Relaxed structures: amorphous Fe38B22Co21Zr19

A learned potential made each cell by melting and quenching, and DFT then relaxed it at 0 K.

A cell of the glass, with its volume free (B21Co21Fe37Zr19), relaxed in r2SCAN:
98
Lattice="10.6411 0 0 0 10.6411 0 0 0 10.6411" pbc="T T T"
Fe 2.976 6.02 0.095
Fe 3.327 3.548 0.23
Fe 5.534 6.829 0.21
Fe 5.105 9.277 0.327
B 7.794 6.932 0.359
Zr 4.7 1.35 0.522
B 6.953 8.411 0.51
Co 7.294 1.958 0.651
Co 1.003 10.031 0.908
Fe 9.559 6.16 1.218
Fe 7.233 10.36 1.268
Zr 1.556 2.018 1.63
Fe 4.868 4.676 1.564
B 1.974 8.35 1.646
Fe 9.528 0.209 2.045
Fe 10.589 8.345 2.05
Fe 3.318 9.987 1.98
Fe 1.355 6.438 2.065
Zr 9.071 3.305 2.157
B 0.462 4.619 2.178
Co 8.343 8.308 2.261
Co 2.598 4.478 2.373
Fe 6.301 3.114 2.505
B 7.628 1.284 2.643
Zr 6.99 5.947 2.592
Zr 3.961 7.075 2.586
Co 6.066 8.628 2.58
Fe 5.571 0.552 2.882
Fe 4.066 2.588 2.887
Fe 0.787 0.791 3.756
Co 0.41 3.478 3.796
Co 3.232 0.547 3.937
Zr 9.944 6.275 3.887
Fe 9.675 9.364 3.97
Co 9.258 1.39 4.139
Zr 1.775 8.789 4.081
Fe 7.457 10.251 4.065
B 6.783 4.144 4.31
Fe 2.041 5.799 4.329
Fe 4.685 9.303 4.267
Co 7.062 2.085 4.484
B 5.848 7.317 4.483
Fe 4.852 5.169 4.675
Co 7.826 7.724 4.696
B 5.337 3.183 4.788
Fe 8.799 3.851 4.858
Zr 2.574 3.097 5.016
B 7.364 5.648 4.999
B 1.99 0.547 5.469
Fe 4.055 7.322 5.517
B 0.028 4.52 5.557
B 8.685 9.387 5.753
Zr 5.007 1.053 5.907
Fe 0.233 2.215 5.862
Co 0.114 10.429 5.888
B 0.717 6.083 6.041
Co 10.348 8.139 5.984
Fe 3.244 9.604 6.355
Co 2.709 5.503 6.524
Co 1.875 7.71 6.46
Zr 6.341 9.044 6.53
Fe 6.38 6.597 6.61
Zr 8.406 1.244 6.802
Fe 4.284 3.519 6.841
B 9.563 3.648 6.766
Zr 6.829 3.883 6.772
B 4.655 5.554 6.806
Zr 9.043 6.18 6.817
Co 1.922 0.931 7.399
Fe 0.841 4.428 7.44
B 2.236 2.935 7.582
B 10.529 0.511 7.71
Fe 9.03 9.395 7.778
Co 0.06 2.428 8.123
Zr 4.023 7.481 8.327
Fe 0.977 6.512 8.428
Fe 3.964 1.874 8.475
B 7.496 5.588 8.49
Zr 1.21 9.286 8.506
Co 4.188 10.096 8.523
Fe 8.804 3.969 8.619
Co 5.552 5.395 8.562
Fe 3.15 4.572 8.687
Fe 7.046 7.562 8.965
Zr 6.723 0.049 9.146
B 7.673 2.287 9.148
Co 1.885 2.394 9.52
Fe 5.769 3.147 9.476
Co 9.277 6.333 9.471
Zr 9.781 1.217 10.021
Fe 2.578 0.248 10.082
B 4.759 4.921 10.219
Zr 0.41 4.434 10.335
B 8.518 3.258 10.417
Zr 9.255 8.824 10.426
Fe 7.208 4.908 10.561
Co 0.865 7.406 10.607
Fe 2.994 8.486 10.553

A cell of the glass, with its volume free (B23Co21Fe39Zr19), relaxed in r2SCAN:
102
Lattice="10.7103 0 0 0 10.7103 0 0 0 10.7103" pbc="T T T"
Co 9.014 4.231 0.076
Fe 4.916 3.892 0.169
B 1.939 6.621 0.198
Co 8.029 6.692 0.276
B 2.265 0.582 0.438
Zr 1.257 9.031 0.441
Co 5.478 6.053 0.473
Fe 0.601 4.579 0.603
Co 9.723 10.098 0.637
Zr 8.608 1.565 0.656
Fe 7.387 9.394 0.762
Co 2.93 4.974 0.891
B 5.903 7.922 1.003
Zr 4.544 10.146 1.049
Fe 0.835 1.716 1.179
Fe 3.354 2.128 1.241
B 9.478 5.672 1.413
Fe 5.898 1.905 1.456
Fe 7.172 4.275 1.527
B 1.895 3.494 1.89
Fe 0.745 6.558 1.925
Zr 3.538 7.408 2.181
Co 6.917 6.549 2.339
Zr 9.399 8.288 2.42
Co 2.32 10.304 2.483
Zr 10.104 3.471 2.827
B 1.278 8.495 2.813
Fe 10.515 0.468 2.937
Zr 4.589 4.354 2.859
Fe 6.023 8.702 2.976
Zr 7.731 0.197 3.107
Co 4.219 1.204 3.097
Co 9.495 5.99 3.422
Fe 1.987 2.116 3.476
Co 6.633 2.577 3.475
B 4.014 9.74 3.477
Fe 1.738 4.849 3.558
B 7.736 7.236 4.136
B 2.55 8.783 4.056
Co 1.038 7.054 4.251
Co 5.713 6.811 4.42
Co 0.695 9.586 4.434
Fe 5.562 0.096 4.484
Fe 3.38 6.635 4.578
Co 8.688 2.118 4.694
Zr 7.574 4.821 4.705
Fe 2.784 0.074 5.023
Fe 7.051 8.963 5.052
Co 9.347 10.382 5.201
Zr 4.296 2.408 5.318
Fe 4.41 8.774 5.305
Fe 10.472 4.807 5.482
B 7.439 0.21 5.612
Fe 1.892 3.48 5.647
B 1.728 5.686 5.629
Zr 9.613 7.847 5.616
Co 3.794 4.86 5.826
Zr 0.169 1.641 5.867
Co 6.683 2.087 5.878
Fe 2.191 7.906 6.286
Co 7.381 6.893 6.495
Fe 5.135 6.504 6.641
Co 8.608 3.546 6.722
Fe 5.868 4.146 6.79
B 6.009 8.391 6.76
B 3.11 9.835 6.777
Fe 0.999 9.909 6.761
B 8.981 5.648 6.883
Fe 0.372 6.596 7.149
Fe 8.463 1.066 7.163
Fe 7.932 9.304 7.163
Zr 5.501 0.002 7.293
Fe 2.665 1.317 7.335
B 9.779 10.268 7.31
B 3.319 3.423 7.361
Fe 2.024 5.008 7.549
B 7.128 2.652 7.85
Fe 4.127 8.248 7.784
Fe 4.955 2.565 8.362
Zr 10.476 4.39 8.432
Co 8.93 7.112 8.431
Fe 10.501 8.791 8.688
Fe 2.408 9.588 8.672
Zr 4.16 5.476 8.849
B 7.433 1.195 8.877
Zr 7.376 5.039 8.912
Fe 1.846 7.297 8.888
Fe 8.952 2.525 8.975
Zr 0.333 0.781 9.155
Zr 6.456 8.133 9.242
Co 8.542 10.192 9.203
B 4.465 9.592 9.344
Fe 3.524 0.67 9.538
Zr 2.368 3.027 9.729
B 1.733 5.379 9.702
Fe 6.106 0.26 9.963
Fe 6.715 2.746 10.027
Fe 3.822 7.786 10.27
B 9.022 8.376 10.316
B 4.805 1.91 10.385
B 10.536 2.838 10.446
Fe 10.395 6.676 10.372

A cell of the glass, with its volume free (B21Co21Fe37Zr19), relaxed in r2SCAN:
98
Lattice="10.6321 0 0 0 10.6321 0 0 0 10.6321" pbc="T T T"
Fe 8.258 2.861 0.144
Co 1.371 9.537 0.105
Zr 7.577 8.566 0.418
Zr 6.719 5.296 0.515
B 6.222 2.632 0.762
Fe 1.107 5.033 0.952
Fe 3.856 5.647 1.03
Co 4.558 1.437 1.092
Fe 0.547 2.568 1.135
Fe 9.652 6.699 1.109
Co 7.045 0.848 1.265
Co 9.859 9.247 1.418
Co 2.795 3.466 1.483
Fe 9.422 4.393 1.603
Co 5.587 7.685 1.642
Co 0.598 0.44 1.925
B 8.867 0.187 1.953
Fe 2.814 10.364 1.958
Fe 3.47 7.987 2.065
B 2.317 1.733 2.193
Fe 5.007 3.618 2.199
Fe 5.33 9.97 2.218
Co 7.341 3.297 2.382
Fe 9.374 2.03 2.575
Co 7.43 6.824 2.586
B 8.996 8.065 2.66
B 0.214 5.546 2.794
Co 2.33 5.722 2.81
Zr 0.944 8.042 2.903
Fe 7.648 9.604 2.962
Fe 0.866 3.549 3.188
Fe 5.06 5.901 3.211
B 1.298 10.328 3.645
Zr 4.409 1.237 3.807
Co 9.434 6.492 3.783
Fe 9.875 10.341 3.869
Co 3.074 9.612 4.18
Fe 1.722 1.524 4.279
Fe 6.007 3.83 4.347
Zr 7.454 1.306 4.435
Zr 8.982 4.124 4.431
Fe 3.312 7.075 4.411
B 8.345 8.045 4.359
Zr 5.751 8.542 4.424
Zr 3.262 3.926 4.509
Fe 6.943 6.05 4.63
B 0.833 3.435 5.224
B 1.897 8.198 5.23
Zr 0.853 5.908 5.267
Co 9.992 1.735 5.381
Co 10.21 8.22 5.485
Fe 8.256 9.606 5.71
B 6.831 4.571 6.056
Zr 1.023 10.183 6.212
B 1.328 2.234 6.338
Fe 3.846 8.914 6.275
Co 5.591 2.708 6.363
Zr 4.822 5.97 6.428
Co 6.088 0.209 6.504
Zr 8.378 6.503 6.692
Fe 7.846 3.064 6.825
Fe 2.248 4.333 6.805
Zr 3.518 1.11 6.924
Fe 2.19 7.489 7.128
Fe 6.366 8.459 7.064
Fe 8.63 0.892 7.238
Zr 10.33 3.94 7.326
Fe 9.539 9.402 7.783
Co 10.522 7.07 7.908
B 4.916 9.847 7.907
Fe 0.248 1.439 8.016
B 1.862 2.735 7.992
B 1.314 5.719 8.016
Fe 3.96 3.489 8.099
Fe 6.262 4.448 8.123
B 3.026 5.756 8.093
Fe 4.431 7.78 8.423
B 1 8.697 8.37
Co 2.798 9.681 8.478
B 8.225 8.095 8.643
B 8.79 2.461 8.715
Fe 7.148 9.896 8.703
B 0.844 10.32 8.845
Co 6.616 6.89 8.949
Zr 6.32 1.768 9.005
Fe 8.327 4.578 9.11
Fe 4.572 5.536 9.342
Co 2.166 4.36 9.519
B 8.592 6.672 9.605
Fe 10.415 5.597 9.682
Co 10.438 3.196 9.793
Fe 10.093 8.296 9.891
Zr 2.246 7.181 10.021
Zr 2.294 1.437 10.065
Zr 9.512 0.543 10.168
Fe 4.536 3.47 10.418
B 4.962 7.198 10.434
Zr 4.548 9.721 10.363

A cell of the glass, with its volume free (B23Co21Fe39Zr19), relaxed in r2SCAN:
102
Lattice="10.7403 0 0 0 10.7403 0 0 0 10.7403" pbc="T T T"
Zr 2.28 3.362 0.027
B 5.348 6.044 0.026
Fe 7.561 6.098 0.047
Co 1.744 6.903 0.079
Fe 4.042 1.09 0.3
Co 10 6.591 0.342
B 0.12 8.535 0.471
B 4.54 8.985 0.572
B 7.798 9.809 0.735
B 7.709 3.484 0.815
Fe 7.489 1.248 0.975
Fe 5.846 10.35 0.956
B 3.39 7.964 1.203
Co 6.11 4.801 1.328
B 9.11 0.062 1.528
Zr 9.998 2.34 1.483
Fe 0.678 5.133 1.547
Fe 0.373 10.516 1.531
Co 9.266 8.806 1.636
Fe 2.139 1.347 1.797
Zr 3.545 5.684 1.854
B 8.552 6.988 1.946
Fe 8.596 4.948 1.992
Zr 6.245 7.668 2.094
Zr 4.625 2.564 2.48
Zr 1.451 8.114 2.599
Co 7.202 2.938 2.672
Co 1.989 3.532 2.827
Co 10.262 6.697 2.812
Zr 4.016 9.921 2.954
B 1.548 10.602 3.135
Zr 7.318 10.618 3.249
Fe 5.946 5.127 3.425
B 8.752 8.25 3.398
Fe 10.048 10.039 3.701
Co 0.478 1.451 3.933
B 7.845 4.451 3.947
Zr 10.381 4.356 4.038
Co 8.152 6.488 3.991
Co 2.848 1.332 4.135
Fe 8.731 2.251 4.267
Co 1.69 5.88 4.301
Fe 5.326 1.042 4.556
Fe 3.285 7.713 4.845
Zr 4.078 5.023 4.94
Fe 1.828 9.724 4.906
Fe 5.803 7.364 4.98
B 6.878 5.49 5.144
Fe 1.86 3.253 5.212
Zr 10.33 7.413 5.268
Zr 6.382 3.147 5.426
Fe 8.068 8.901 5.353
B 3.801 0.319 5.608
Fe 5.7 9.782 5.662
Co 8.05 0.624 5.786
Co 8.664 4.766 5.911
Fe 10.377 2.348 5.968
B 7.792 6.761 5.951
Co 10.444 10.449 5.982
B 2.132 6.636 6.207
Co 1.824 0.776 6.35
Co 3.754 2.387 6.406
B 8.454 2.815 6.564
Fe 0.48 5.141 6.678
B 6.598 5.768 6.84
Fe 1.013 8.56 6.96
Fe 2.761 4.725 7.132
Fe 4.402 6.776 7.153
B 7.374 10.017 7.186
Co 6.875 7.972 7.344
Zr 3.45 9.35 7.333
Fe 5.077 4.319 7.518
Zr 5.813 1.273 7.716
Fe 9.236 9.138 7.768
B 5.876 9.638 7.881
Zr 1.339 2.747 7.952
Fe 9.697 3.72 8.029
Fe 7.357 3.982 8.028
Zr 9.252 1.048 8.109
Zr 8.921 6.33 8.173
Fe 2.093 6.799 8.321
Fe 0.854 10.462 8.307
B 3.73 3.117 8.394
B 5.274 8.159 8.574
Fe 3.146 1.054 8.829
Fe 6.046 6.168 8.854
Fe 0.208 8.053 9.181
Co 0.572 5.211 9.39
Fe 3.586 5.251 9.395
Fe 7.358 10.269 9.412
Co 4.814 10.015 9.522
Fe 7.893 2.363 9.753
B 10.475 2.911 9.792
Co 4.07 7.452 10.01
B 6.015 0.978 10.149
Fe 8.667 8.254 10.102
Fe 0.904 1.237 10.232
Zr 5.52 3.429 10.151
Co 6.351 8.235 10.291
Fe 9.85 10.308 10.304
Fe 9.208 4.389 10.363
Zr 2.239 9.593 10.511
